Relaxed structures from a DFT study of these cases:
- MoOCl4 adsorbed on amorphous MoO3 with 4.1 OH per nm² (a model of molybdenum's native oxide)
- the reaction MoOCl4 → MoOCl3* + Cl* on amorphous MoO3 with 4.1 OH per nm² (a model of molybdenum's native oxide)
- the reaction O-H* + MoOCl4 → O-MoCl4(OH)* on amorphous MoO3 with 4.1 OH per nm² (a model of molybdenum's native oxide)
- the reaction O-H* + MoOCl4 → O-MoOCl3* + HCl on amorphous MoO3 with 4.1 OH per nm² (a model of molybdenum's native oxide)

They can include metastable forms and reference structures, such as a clean host or a free molecule. Learned potentials proposed many of the starting structures, and made any amorphous part.

A slab (Cl4H6Mo25O76), relaxed in r2SCAN+rVV10 with the first 43 atoms held:
111
Lattice="13 0 0 -6.5 11.2583 0 0 0 32.5" pbc="T T F"
O -2.15 4.494 6
O -0.95 9.185 7.228
O 8.567 1.091 7.396
Mo -2.117 4.834 7.626
O -1.539 6.527 7.747
O 6.435 5.624 7.984
O 9.152 5.327 8.115
O -0.499 4.086 8.322
O 10.257 3.019 8.43
O 5.812 8.746 8.506
O 2.169 2.164 8.592
O 3.189 4.625 8.637
Mo -1.074 8.255 8.609
O 0.763 7.199 8.722
Mo 8.962 1.84 8.828
O 2.924 8.847 8.979
O 7.749 3.328 9.081
Mo 7.602 5.463 9.164
O -2.623 8.65 9.317
O 4.824 2.537 9.488
Mo 2.947 3.269 9.6
O 0.022 9.267 9.84
O 9.829 0.616 9.915
O -0.38 1.605 9.936
O 7.693 7.056 9.885
Mo 1.635 8.255 9.87
Mo -0.29 3.282 9.985
O -5.095 9.765 10.029
O 7.378 1.193 10.089
Mo 6.277 8.704 10.109
O -2.503 11.09 10.23
Mo 6.331 2.698 10.397
O 1.331 3.843 10.587
O 6.424 4.612 10.554
O -1.199 6.78 10.633
O 5.244 7.024 10.683
O 5.21 9.742 10.908
Mo -3.538 9.984 10.949
O 9.081 5.018 10.977
O -1.529 3.874 11.064
O 2.178 7.141 11.236
O 3.85 4.557 11.278
O 2.118 9.838 11.312
O 3.044 2.051 11.451
Mo 9.028 0.25 11.621
O 9.085 2.449 11.705
Mo 4.911 5.759 11.887
O -2.72 8.583 11.969
O 5.972 2.441 12.055
Mo 9.68 4.04 12.275
Mo -1.507 7.237 12.258
O -4.085 10.9 12.347
O 7.066 8.274 12.379
O 10.325 0.193 12.667
O 7.54 0.508 12.843
O 0.164 7.741 12.766
O -2.137 5.752 12.937
O 0.859 2.052 13.003
Mo 2.764 1.693 13.135
O 6.114 5.108 13.099
O 3.918 6.672 13.072
Mo 1.954 7.074 13.213
O 11.122 3.111 13.495
O 4.568 0.722 13.601
O 8.62 4.391 13.614
O 3.343 3.084 13.877
O 1.486 5.592 13.855
Mo 6.29 1.16 13.984
Mo 7.032 8.37 14.115
Mo -0.506 2.269 14.232
O -1.876 8.04 14.424
O 2.214 8.206 14.474
O 6.589 2.841 14.621
O -4.536 9.146 14.728
O 5.62 9.243 14.711
O 7.153 6.698 14.832
O 11.967 0.719 14.872
O 2.153 0.757 14.889
Mo 6.752 4.739 14.909
H -2.253 10.729 14.908
H 2.85 9.503 15.014
O 6.581 0.22 15.339
O 3.298 10.333 15.371
O 0.081 3.219 15.514
O 5.335 4.901 15.762
O -2.474 10.377 15.794
H -0.77 4.692 15.893
O -1.511 5.322 16.046
H 8.51 6.865 16.007
Mo -2.449 8.373 16.018
O 8.026 4.628 16.211
O -3.564 6.799 16.323
Mo 4.862 10.509 16.267
Mo -4.393 11.042 16.404
O 10.213 2.939 16.491
O -6.134 10.68 16.603
Mo 9.919 4.616 16.762
H 10.649 1.559 17.05
O -1.153 8.118 17.027
O 10.919 0.631 17.349
O -3.849 9.283 17.322
O 4.807 9.227 17.388
O 2.459 0.881 17.61
H -4.55 8.748 17.748
Cl 3.838 6.527 18.202
Cl 6.944 7.193 18.164
O 9.95 4.818 18.422
Mo 5.066 8.029 19.403
Cl 3.233 9.256 19.939
Cl 6.445 9.818 19.851
O 5.285 7.161 20.792

A slab (Cl4H6Mo25O76), relaxed in r2SCAN+rVV10 with the first 43 atoms held:
111
Lattice="13 0 0 -6.5 11.2583 0 0 0 32.5" pbc="T T F"
O -2.15 4.494 6
O -0.95 9.185 7.228
O 8.567 1.091 7.396
Mo -2.117 4.834 7.626
O -1.539 6.527 7.747
O 6.435 5.624 7.984
O 9.152 5.327 8.115
O -0.499 4.086 8.322
O 10.257 3.019 8.43
O 5.812 8.746 8.506
O 2.169 2.164 8.592
O 3.189 4.625 8.637
Mo -1.074 8.255 8.609
O 0.763 7.199 8.722
Mo 8.962 1.84 8.828
O 2.924 8.847 8.979
O 7.749 3.328 9.081
Mo 7.602 5.463 9.164
O -2.623 8.65 9.317
O 4.824 2.537 9.488
Mo 2.947 3.269 9.6
O 0.022 9.267 9.84
O 9.829 0.616 9.915
O -0.38 1.605 9.936
O 7.693 7.056 9.885
Mo 1.635 8.255 9.87
Mo -0.29 3.282 9.985
O -5.095 9.765 10.029
O 7.378 1.193 10.089
Mo 6.277 8.704 10.109
O -2.503 11.09 10.23
Mo 6.331 2.698 10.397
O 1.331 3.843 10.587
O 6.424 4.612 10.554
O -1.199 6.78 10.633
O 5.244 7.024 10.683
O 5.21 9.742 10.908
Mo -3.538 9.984 10.949
O 9.081 5.018 10.977
O -1.529 3.874 11.064
O 2.178 7.141 11.236
O 3.85 4.557 11.278
O 2.118 9.838 11.312
O 3.039 2.054 11.451
Mo 9.028 0.25 11.624
O 9.081 2.449 11.698
Mo 4.906 5.759 11.886
O -2.711 8.587 11.975
O 5.972 2.444 12.055
Mo 9.676 4.038 12.273
Mo -1.51 7.228 12.259
O -4.08 10.902 12.348
O 7.132 8.281 12.369
O 10.329 0.196 12.666
O 7.543 0.516 12.846
O 0.156 7.741 12.772
O -2.128 5.734 12.933
O 0.854 2.052 13.02
Mo 2.757 1.701 13.135
O 6.093 5.075 13.1
O 3.918 6.671 13.072
Mo 1.95 7.074 13.214
O 11.086 3.087 13.513
O 4.572 0.742 13.606
O 8.607 4.399 13.601
O 3.334 3.093 13.876
O 1.484 5.59 13.852
Mo 6.296 1.183 13.986
Mo 7.081 8.377 14.106
Mo -0.517 2.281 14.252
O -1.902 7.977 14.437
O 2.207 8.2 14.478
O 6.605 2.863 14.619
O 5.678 9.287 14.657
O 7.095 6.697 14.807
O -4.496 9.137 14.761
O 2.151 0.757 14.888
Mo 6.76 4.776 14.894
H -2.249 10.745 14.878
O 11.977 0.766 14.952
H 2.857 9.527 15.06
O 6.59 0.248 15.345
O 3.335 10.349 15.372
O 0.042 3.287 15.511
O 5.372 4.889 15.799
O -2.451 10.396 15.772
H -0.853 4.642 15.872
Mo -2.414 8.397 16.029
O -1.577 5.293 16.073
O 8.084 4.627 16.19
Mo 4.897 10.401 16.307
O -3.542 6.858 16.429
Mo -4.368 11.055 16.407
O -6.092 10.641 16.636
O 10.229 2.969 16.769
Mo 9.875 4.634 16.835
H 8.631 7.033 16.931
O -1.068 8.189 16.988
H 10.759 1.384 17.243
O 4.839 9.029 17.253
O -3.759 9.342 17.37
O 10.972 0.459 17.51
O 2.467 0.917 17.6
H -4.398 8.86 17.929
O 9.767 5.038 18.506
Cl 7.323 7.146 18.549
Cl 7.159 4.201 19.681
Cl -2.879 7.547 20.037
Mo 8.559 5.897 20.297
Cl 9.941 4.558 21.479
O 7.676 6.547 21.533

A slab (Cl4H6Mo25O76), relaxed in r2SCAN+rVV10 with the first 43 atoms held:
111
Lattice="13 0 0 -6.5 11.2583 0 0 0 32.5" pbc="T T F"
O -2.15 4.494 6
O -0.95 9.185 7.228
O 8.567 1.091 7.396
Mo -2.117 4.834 7.626
O -1.539 6.527 7.747
O 6.435 5.624 7.984
O 9.152 5.327 8.115
O -0.499 4.086 8.322
O 10.257 3.019 8.43
O 5.812 8.746 8.506
O 2.169 2.164 8.592
O 3.189 4.625 8.637
Mo -1.074 8.255 8.609
O 0.763 7.199 8.722
Mo 8.962 1.84 8.828
O 2.924 8.847 8.979
O 7.749 3.328 9.081
Mo 7.602 5.463 9.164
O -2.623 8.65 9.317
O 4.824 2.537 9.488
Mo 2.947 3.269 9.6
O 0.022 9.267 9.84
O 9.829 0.616 9.915
O -0.38 1.605 9.936
O 7.693 7.056 9.885
Mo 1.635 8.255 9.87
Mo -0.29 3.282 9.985
O -5.095 9.765 10.029
O 7.378 1.193 10.089
Mo 6.277 8.704 10.109
O -2.503 11.09 10.23
Mo 6.331 2.698 10.397
O 1.331 3.843 10.587
O 6.424 4.612 10.554
O -1.199 6.78 10.633
O 5.244 7.024 10.683
O 5.21 9.742 10.908
Mo -3.538 9.984 10.949
O 9.081 5.018 10.977
O -1.529 3.874 11.064
O 2.178 7.141 11.236
O 3.85 4.557 11.278
O 2.118 9.838 11.312
O 3.039 2.039 11.435
Mo 9.033 0.247 11.624
O 9.084 2.449 11.699
Mo 4.904 5.766 11.889
O -2.722 8.579 11.975
O 5.975 2.446 12.056
Mo 9.68 4.036 12.272
Mo -1.514 7.228 12.258
O -4.078 10.9 12.349
O 7.053 8.303 12.409
O 10.324 0.186 12.678
O 7.547 0.511 12.843
O 0.15 7.747 12.761
O -2.134 5.733 12.934
O 0.886 2.061 13.044
Mo 2.785 1.707 13.129
O 6.132 5.134 13.092
O 3.918 6.678 13.075
Mo 1.96 7.131 13.216
O 11.1 3.089 13.486
O 4.588 0.71 13.582
O 8.603 4.392 13.606
O 3.402 3.106 13.823
Mo 6.297 1.163 13.981
O 1.506 5.695 13.967
Mo 7.051 8.388 14.147
Mo -0.512 2.28 14.248
O -1.894 7.967 14.438
O 2.228 8.354 14.377
O 6.587 2.854 14.609
O -4.51 9.161 14.757
O 5.664 9.254 14.791
O 12 0.745 14.918
O 2.25 0.803 14.92
Mo 6.794 4.737 14.872
O 7.191 6.702 14.852
H -2.209 10.662 14.889
H 2.901 9.557 15.149
O 6.593 0.235 15.343
O 0.043 3.263 15.521
O 3.358 10.339 15.566
O 5.368 4.919 15.755
O -2.415 10.329 15.785
H -0.786 4.703 15.929
H 8.501 6.85 16.009
Mo -2.435 8.326 16.036
O -1.522 5.33 16.125
O 8.041 4.611 16.181
O -3.602 6.804 16.408
Mo 4.953 10.515 16.419
Mo -4.292 11.066 16.417
O 10.219 2.937 16.545
O -6.029 10.75 16.643
Mo 9.912 4.604 16.819
Cl 2.756 3.776 16.934
Cl 3.349 6.885 16.936
O -1.131 8.069 17.033
H 10.747 1.543 17.164
O -3.788 9.288 17.356
O 11.046 0.654 17.512
O 5.01 9.25 17.506
O 2.616 0.856 17.65
H -4.466 8.793 17.831
Mo 4.292 5.081 17.995
Cl 5.613 3.203 18.238
Cl 6.214 6.37 18.289
O 9.901 4.804 18.481
O 3.634 5.206 19.503

A slab (Cl4H6Mo25O76), relaxed in r2SCAN+rVV10 with the first 43 atoms held:
111
Lattice="13 0 0 -6.5 11.2583 0 0 0 32.5" pbc="T T F"
O -2.15 4.494 6
O -0.95 9.185 7.228
O 8.567 1.091 7.396
Mo -2.117 4.834 7.626
O -1.539 6.527 7.747
O 6.435 5.624 7.984
O 9.152 5.327 8.115
O -0.499 4.086 8.322
O 10.257 3.019 8.43
O 5.812 8.746 8.506
O 2.169 2.164 8.592
O 3.189 4.625 8.637
Mo -1.074 8.255 8.609
O 0.763 7.199 8.722
Mo 8.962 1.84 8.828
O 2.924 8.847 8.979
O 7.749 3.328 9.081
Mo 7.602 5.463 9.164
O -2.623 8.65 9.317
O 4.824 2.537 9.488
Mo 2.947 3.269 9.6
O 0.022 9.267 9.84
O 9.829 0.616 9.915
O -0.38 1.605 9.936
O 7.693 7.056 9.885
Mo 1.635 8.255 9.87
Mo -0.29 3.282 9.985
O -5.095 9.765 10.029
O 7.378 1.193 10.089
Mo 6.277 8.704 10.109
O -2.503 11.09 10.23
Mo 6.331 2.698 10.397
O 1.331 3.843 10.587
O 6.424 4.612 10.554
O -1.199 6.78 10.633
O 5.244 7.024 10.683
O 5.21 9.742 10.908
Mo -3.538 9.984 10.949
O 9.081 5.018 10.977
O -1.529 3.874 11.064
O 2.178 7.141 11.236
O 3.85 4.557 11.278
O 2.118 9.838 11.312
O 3.04 2.052 11.447
Mo 9.02 0.252 11.619
O 9.068 2.451 11.705
Mo 4.911 5.759 11.886
O -2.714 8.59 11.975
O 5.966 2.442 12.054
Mo 9.677 4.037 12.274
Mo -1.508 7.236 12.257
O -4.088 10.901 12.346
O 7.108 8.256 12.361
O 10.317 0.204 12.664
O 7.522 0.502 12.836
O 0.16 7.737 12.773
O -2.138 5.754 12.938
O 0.848 2.049 13.003
Mo 2.745 1.698 13.129
O 6.121 5.116 13.101
O 3.916 6.666 13.073
Mo 1.948 7.053 13.214
O 11.104 3.109 13.491
O 4.555 0.727 13.608
O 8.618 4.401 13.611
O 1.476 5.56 13.826
O 3.327 3.085 13.878
Mo 6.28 1.152 13.983
Mo 7.05 8.368 14.096
Mo -0.519 2.275 14.24
O -1.888 8.029 14.444
O 2.193 8.158 14.499
O 6.611 2.834 14.615
O 5.633 9.256 14.638
O -4.526 9.14 14.746
O 11.965 0.741 14.902
O 2.129 0.764 14.891
Mo 6.76 4.726 14.898
O 7.149 6.71 14.857
H -2.269 10.741 14.929
H 2.813 9.507 15.036
O 6.571 0.196 15.328
O 3.279 10.345 15.325
O 0.075 3.247 15.504
O 5.351 4.895 15.765
O -2.495 10.386 15.814
H -0.789 4.723 15.864
H 8.512 6.855 15.935
O -1.531 5.346 16.043
Mo -2.47 8.376 16.028
O 8.038 4.621 16.198
Mo 4.836 10.431 16.265
O -3.609 6.829 16.376
Mo -4.423 11.052 16.4
O 10.264 2.937 16.503
O 6.856 10.634 16.601
Mo 9.922 4.598 16.767
O 4.898 2.213 16.992
H 10.708 1.443 17.111
O -1.182 8.124 17.051
O 4.791 9.08 17.245
O 10.915 0.52 17.423
O -3.847 9.312 17.364
O 2.377 0.901 17.614
H -4.516 8.799 17.83
Cl 7.809 1.601 18.035
O 9.938 4.81 18.43
Mo 5.606 2.047 18.48
Cl 6.304 4.183 18.949
Cl -1.108 11.067 18.891
Cl 3.976 2.384 20.03

A slab (Cl4H6Mo25O76), relaxed in r2SCAN+rVV10 with the first 43 atoms held:
111
Lattice="13 0 0 -6.5 11.2583 0 0 0 32.5" pbc="T T F"
O -2.15 4.494 6
O -0.95 9.185 7.228
O 8.567 1.091 7.396
Mo -2.117 4.834 7.626
O -1.539 6.527 7.747
O 6.435 5.624 7.984
O 9.152 5.327 8.115
O -0.499 4.086 8.322
O 10.257 3.019 8.43
O 5.812 8.746 8.506
O 2.169 2.164 8.592
O 3.189 4.625 8.637
Mo -1.074 8.255 8.609
O 0.763 7.199 8.722
Mo 8.962 1.84 8.828
O 2.924 8.847 8.979
O 7.749 3.328 9.081
Mo 7.602 5.463 9.164
O -2.623 8.65 9.317
O 4.824 2.537 9.488
Mo 2.947 3.269 9.6
O 0.022 9.267 9.84
O 9.829 0.616 9.915
O -0.38 1.605 9.936
O 7.693 7.056 9.885
Mo 1.635 8.255 9.87
Mo -0.29 3.282 9.985
O -5.095 9.765 10.029
O 7.378 1.193 10.089
Mo 6.277 8.704 10.109
O -2.503 11.09 10.23
Mo 6.331 2.698 10.397
O 1.331 3.843 10.587
O 6.424 4.612 10.554
O -1.199 6.78 10.633
O 5.244 7.024 10.683
O 5.21 9.742 10.908
Mo -3.538 9.984 10.949
O 9.081 5.018 10.977
O -1.529 3.874 11.064
O 2.178 7.141 11.236
O 3.85 4.557 11.278
O 2.118 9.838 11.312
O 3.019 2.054 11.427
Mo 9.024 0.252 11.622
O 9.078 2.443 11.698
Mo 4.907 5.762 11.887
O -2.705 8.591 11.988
O 5.999 2.462 12.061
Mo 9.671 4.035 12.277
Mo -1.512 7.227 12.26
O -4.108 10.901 12.333
O 7.155 8.257 12.361
O 10.324 0.191 12.663
O 0.157 7.736 12.772
O 7.544 0.503 12.883
O -2.147 5.738 12.929
O 0.834 2.015 13.024
Mo 2.735 1.702 13.111
O 6.122 5.126 13.1
O 3.909 6.662 13.073
Mo 1.937 7.046 13.213
O 4.575 0.783 13.449
O 11.093 3.102 13.502
O 8.602 4.377 13.612
O 1.466 5.548 13.813
Mo 6.237 1.161 13.949
O 3.301 3.098 13.856
Mo 7.134 8.358 14.097
Mo -0.54 2.25 14.249
O -1.868 7.927 14.472
O 2.194 8.137 14.508
O 6.529 2.832 14.622
O -4.434 9.127 14.748
O 5.727 9.241 14.657
O 2.273 0.72 14.872
O 11.954 0.708 14.891
Mo 6.737 4.727 14.903
O 7.207 6.693 14.852
H 2.896 9.42 15.098
O 6.378 0.195 15.347
O 3.368 10.245 15.413
O 0.068 3.188 15.532
O 5.322 4.947 15.747
H -1.516 10.731 15.809
H -0.784 4.597 15.982
H 8.538 6.767 15.96
O -2.364 10.252 15.991
Mo -2.416 8.263 16.07
O 7.993 4.573 16.214
O -1.524 5.223 16.161
Mo 4.944 10.402 16.307
O -3.576 6.715 16.383
Mo -4.291 11.004 16.372
O 10.17 2.835 16.475
O -6.038 10.694 16.559
Mo 9.882 4.499 16.798
H 10.706 1.382 17.13
O -1.106 7.98 17.053
O 4.989 9.059 17.299
O -3.925 9.162 17.356
O 10.995 0.487 17.46
H -4.719 8.616 17.486
O 2.59 0.832 17.581
O 9.865 4.629 18.467
Cl 7.406 7.33 19.221
Cl -5.789 10.415 19.825
Cl -2.505 7.359 19.874
Cl -2.631 10.521 20.218
Mo -4.174 8.853 20.288
O -4.442 8.595 21.894

A slab (Cl4H6Mo25O76), relaxed in r2SCAN+rVV10 with the first 43 atoms held:
111
Lattice="13 0 0 -6.5 11.2583 0 0 0 32.5" pbc="T T F"
O -2.151 4.494 6
O -0.95 9.185 7.229
O 8.567 1.091 7.396
Mo -2.117 4.834 7.626
O -1.539 6.527 7.747
O 6.435 5.624 7.984
O 9.152 5.327 8.115
O -0.499 4.087 8.322
O 10.257 3.019 8.43
O 5.813 8.746 8.506
O 2.169 2.164 8.592
O 3.189 4.625 8.637
Mo -1.074 8.255 8.609
O 0.763 7.199 8.722
Mo 8.963 1.84 8.828
O 2.924 8.847 8.979
O 7.749 3.328 9.081
Mo 7.602 5.463 9.164
O -2.623 8.65 9.317
O 4.824 2.537 9.488
Mo 2.947 3.269 9.6
O 0.022 9.267 9.84
O 9.829 0.616 9.915
O -0.38 1.605 9.937
O 7.693 7.056 9.885
Mo 1.635 8.255 9.87
Mo -0.291 3.282 9.985
O -5.095 9.765 10.029
O 7.378 1.193 10.089
Mo 6.277 8.704 10.109
O -2.503 11.09 10.23
Mo 6.331 2.698 10.397
O 1.331 3.843 10.587
O 6.424 4.612 10.554
O -1.199 6.78 10.633
O 5.244 7.024 10.683
O 5.21 9.742 10.908
Mo -3.538 9.984 10.949
O 9.081 5.018 10.977
O -1.529 3.874 11.064
O 2.178 7.141 11.236
O 3.85 4.557 11.278
O 2.118 9.838 11.312
O 3.035 2.047 11.439
Mo 9.012 0.253 11.618
O 9.049 2.443 11.67
Mo 4.916 5.756 11.892
O -2.685 8.607 11.99
O 5.961 2.438 12.052
Mo 9.664 4.014 12.264
Mo -1.499 7.243 12.254
O -4.087 10.895 12.348
O 7.151 8.297 12.384
O 10.309 0.212 12.665
O 7.52 0.508 12.835
O 0.151 7.736 12.781
O 0.829 2.022 12.983
O -2.159 5.778 12.991
Mo 2.724 1.71 13.12
O 6.11 5.145 13.105
O 3.913 6.68 13.081
Mo 1.971 7.034 13.211
O 11.08 3.084 13.458
O 4.536 0.743 13.627
O 8.581 4.377 13.575
O 1.469 5.531 13.769
O 3.291 3.106 13.86
Mo 6.272 1.164 13.981
Mo 7.094 8.393 14.118
Mo -0.548 2.239 14.228
O -1.897 8.081 14.487
O 2.157 8.117 14.528
O 6.568 2.837 14.622
O 5.688 9.291 14.662
H -2.343 5.375 14.808
O -4.471 9.14 14.808
O 11.88 0.729 14.929
O 2.096 0.788 14.884
Mo 6.798 4.727 14.937
O 7.189 6.73 14.851
H -2.293 10.859 14.94
H 2.804 9.444 15.086
O 6.568 0.215 15.33
O 3.276 10.284 15.366
O 0.034 3.172 15.496
O -2.328 4.805 15.599
O 5.381 4.93 15.792
O -2.504 10.491 15.829
H 8.493 6.913 15.931
Mo -2.545 8.507 16.022
O 8.055 4.61 16.186
Mo 4.833 10.437 16.291
O -3.644 6.986 16.405
Mo -4.439 11.175 16.451
O -6.157 10.754 16.658
Cl 0.745 6 16.819
O -1.318 8.135 17.13
Mo 9.848 4.791 17.247
O 4.876 9.049 17.219
H 10.631 1.386 17.445
O -3.848 9.47 17.429
O 10.847 0.436 17.532
O 2.383 1.082 17.6
O 9.996 3.158 17.632
H -4.494 8.957 17.93
O -1.764 5.563 18.121
Mo -0.277 6.667 18.754
Cl 8.384 5.548 18.872
Cl 1.125 8.449 18.955
O 0.402 5.626 19.844
Cl -1.878 7.678 20.062

A slab (Cl4H6Mo25O76), relaxed in r2SCAN+rVV10 with the first 43 atoms held:
111
Lattice="13 0 0 -6.5 11.2583 0 0 0 32.5" pbc="T T F"
O -2.15 4.494 6
O -0.95 9.185 7.229
O 8.567 1.091 7.396
Mo -2.117 4.834 7.626
O -1.539 6.527 7.747
O 6.435 5.624 7.984
O 9.152 5.327 8.115
O -0.499 4.086 8.322
O 10.257 3.019 8.43
O 5.812 8.746 8.506
O 2.169 2.164 8.592
O 3.189 4.625 8.637
Mo -1.074 8.255 8.609
O 0.763 7.199 8.722
Mo 8.962 1.84 8.828
O 2.924 8.847 8.979
O 7.749 3.328 9.081
Mo 7.602 5.463 9.164
O -2.623 8.65 9.317
O 4.824 2.537 9.488
Mo 2.947 3.269 9.6
O 0.022 9.267 9.84
O 9.829 0.616 9.915
O -0.38 1.605 9.937
O 7.693 7.056 9.885
Mo 1.635 8.255 9.87
Mo -0.29 3.282 9.985
O -5.095 9.765 10.029
O 7.378 1.193 10.089
Mo 6.277 8.704 10.109
O -2.503 11.09 10.23
Mo 6.331 2.698 10.397
O 1.331 3.843 10.587
O 6.424 4.612 10.554
O -1.199 6.78 10.633
O 5.244 7.024 10.683
O 5.21 9.742 10.908
Mo -3.538 9.984 10.949
O 9.081 5.018 10.977
O -1.529 3.874 11.064
O 2.178 7.141 11.236
O 3.85 4.557 11.278
O 2.118 9.838 11.312
O 3.04 2.047 11.45
Mo 9.018 0.252 11.618
O 9.074 2.458 11.719
Mo 4.906 5.764 11.888
O -2.717 8.59 11.965
O 5.967 2.437 12.054
Mo 9.663 4.047 12.294
Mo -1.493 7.254 12.25
O 7.128 8.271 12.342
O -4.09 10.897 12.351
O 10.321 0.208 12.657
O 0.183 7.736 12.743
O 7.529 0.512 12.843
O 0.838 2.025 12.993
O -2.154 5.803 12.978
Mo 2.728 1.685 13.125
O 6.127 5.145 13.072
O 3.911 6.676 13.086
Mo 1.957 7.031 13.218
O 11.091 3.175 13.55
O 4.553 0.712 13.615
O 8.596 4.401 13.628
O 1.459 5.53 13.79
O 3.311 3.062 13.888
Mo 6.273 1.162 13.981
Mo 7.101 8.371 14.073
Mo -0.529 2.262 14.239
O -1.76 8.189 14.379
O 2.155 8.113 14.536
O 6.528 2.848 14.634
O 5.69 9.267 14.641
O -4.43 9.1 14.689
O 7.197 6.713 14.802
O 2.121 0.743 14.905
O 11.906 0.739 14.902
Mo 6.697 4.733 14.929
H -2.256 10.809 14.936
H 2.796 9.446 15.045
O 6.576 0.226 15.338
O 3.292 10.28 15.308
O 0.089 3.144 15.528
H -2.495 4.457 15.486
H 8.683 6.75 15.577
O 5.22 4.986 15.653
O -2.475 10.418 15.812
Mo -2.465 8.42 15.928
O -3.457 6.789 16.067
Mo 4.852 10.374 16.235
O 7.825 4.678 16.306
O 10.376 4.101 16.379
Mo -4.417 11.04 16.417
O 6.859 10.621 16.606
O -1.248 8.043 17.048
H 11.017 1.401 17.192
O 4.768 9.035 17.224
Cl 0.351 5.56 17.336
O -3.852 9.251 17.284
O 10.951 0.468 17.441
O 2.407 0.877 17.634
Mo 9.347 5.004 17.669
H -4.472 8.664 17.753
O -2.265 5.859 18.454
Cl 7.794 6.578 18.493
O 9.033 3.743 18.705
Mo -0.613 6.775 19.016
Cl 1.093 8.27 19.021
Cl -2.068 8.273 19.976
O -0.216 5.854 20.33

A slab (Cl3H5Mo25O76), relaxed in r2SCAN+rVV10 with the first 43 atoms held:
109
Lattice="13 0 0 -6.5 11.2583 0 0 0 32.5" pbc="T T F"
O -2.151 4.494 6
O -0.95 9.185 7.229
O 8.567 1.091 7.396
Mo -2.117 4.834 7.626
O -1.539 6.527 7.747
O 6.435 5.624 7.984
O 9.152 5.327 8.115
O -0.499 4.087 8.322
O 10.257 3.019 8.43
O 5.813 8.746 8.506
O 2.169 2.164 8.592
O 3.189 4.625 8.637
Mo -1.074 8.255 8.609
O 0.763 7.199 8.722
Mo 8.963 1.84 8.828
O 2.924 8.847 8.979
O 7.749 3.328 9.081
Mo 7.602 5.463 9.164
O -2.623 8.65 9.317
O 4.824 2.537 9.488
Mo 2.947 3.269 9.6
O 0.022 9.267 9.84
O 9.829 0.616 9.915
O -0.38 1.605 9.937
O 7.693 7.056 9.885
Mo 1.635 8.255 9.87
Mo -0.291 3.282 9.985
O -5.095 9.765 10.029
O 7.378 1.193 10.089
Mo 6.277 8.704 10.109
O -2.503 11.09 10.23
Mo 6.331 2.698 10.397
O 1.331 3.843 10.587
O 6.424 4.612 10.554
O -1.199 6.78 10.633
O 5.244 7.024 10.683
O 5.21 9.742 10.908
Mo -3.538 9.984 10.949
O 9.081 5.018 10.977
O -1.529 3.874 11.064
O 2.178 7.141 11.236
O 3.85 4.557 11.278
O 2.118 9.838 11.312
O 3.01 2.054 11.48
Mo 9.023 0.254 11.624
O 9.079 2.448 11.705
Mo 4.92 5.754 11.88
O -2.679 8.616 12.002
O 5.965 2.432 12.051
Mo 9.66 4.041 12.286
Mo -1.501 7.234 12.259
O 7.16 8.232 12.332
O -4.101 10.898 12.345
O 10.333 0.209 12.654
O 0.164 7.711 12.783
O 7.534 0.509 12.851
O -2.163 5.766 12.95
O 0.843 2.069 13.112
O 6.12 5.104 13.087
O 3.944 6.681 13.066
Mo 2.738 1.683 13.161
Mo 1.972 7.03 13.183
O 11.092 3.148 13.531
O 4.546 0.692 13.608
O 8.582 4.382 13.608
O 1.535 5.5 13.723
O 3.356 3.052 13.911
Mo 6.263 1.138 13.988
Mo 7.094 8.35 14.066
Mo -0.525 2.381 14.331
O -1.825 7.965 14.531
O 2.214 8.127 14.48
O 6.518 2.826 14.63
O 5.716 9.313 14.564
O -4.459 9.079 14.726
O 7.14 6.697 14.843
Mo 6.692 4.719 14.912
H 2.867 9.471 14.908
O 2.147 0.73 14.95
H -2.267 10.663 15.01
O 11.935 0.891 15.056
O 3.332 10.32 15.182
O 6.558 0.198 15.343
O 0.05 3.434 15.552
O 5.258 4.935 15.725
H 8.594 6.653 15.858
O -2.506 10.311 15.89
Mo -2.513 8.3 16.073
O 7.924 4.605 16.226
Mo 4.815 10.378 16.234
O -3.555 6.641 16.352
Mo -4.447 10.985 16.432
Cl 0.96 6.403 16.529
O 6.808 10.624 16.626
O 9.883 2.851 16.838
O 4.757 8.951 17.096
Mo 9.691 4.521 17.173
O -1.515 5.001 17.194
O -1.312 8.059 17.196
H 10.452 1.249 17.264
O -3.968 9.179 17.341
O 10.71 0.315 17.469
Cl 2.424 3.782 17.558
O 2.414 0.756 17.691
Mo 0.299 4.603 17.748
H -4.664 8.688 17.79
Cl -0.41 2.485 18.366
O 9.211 4.629 18.772
O 0.332 5.262 19.264
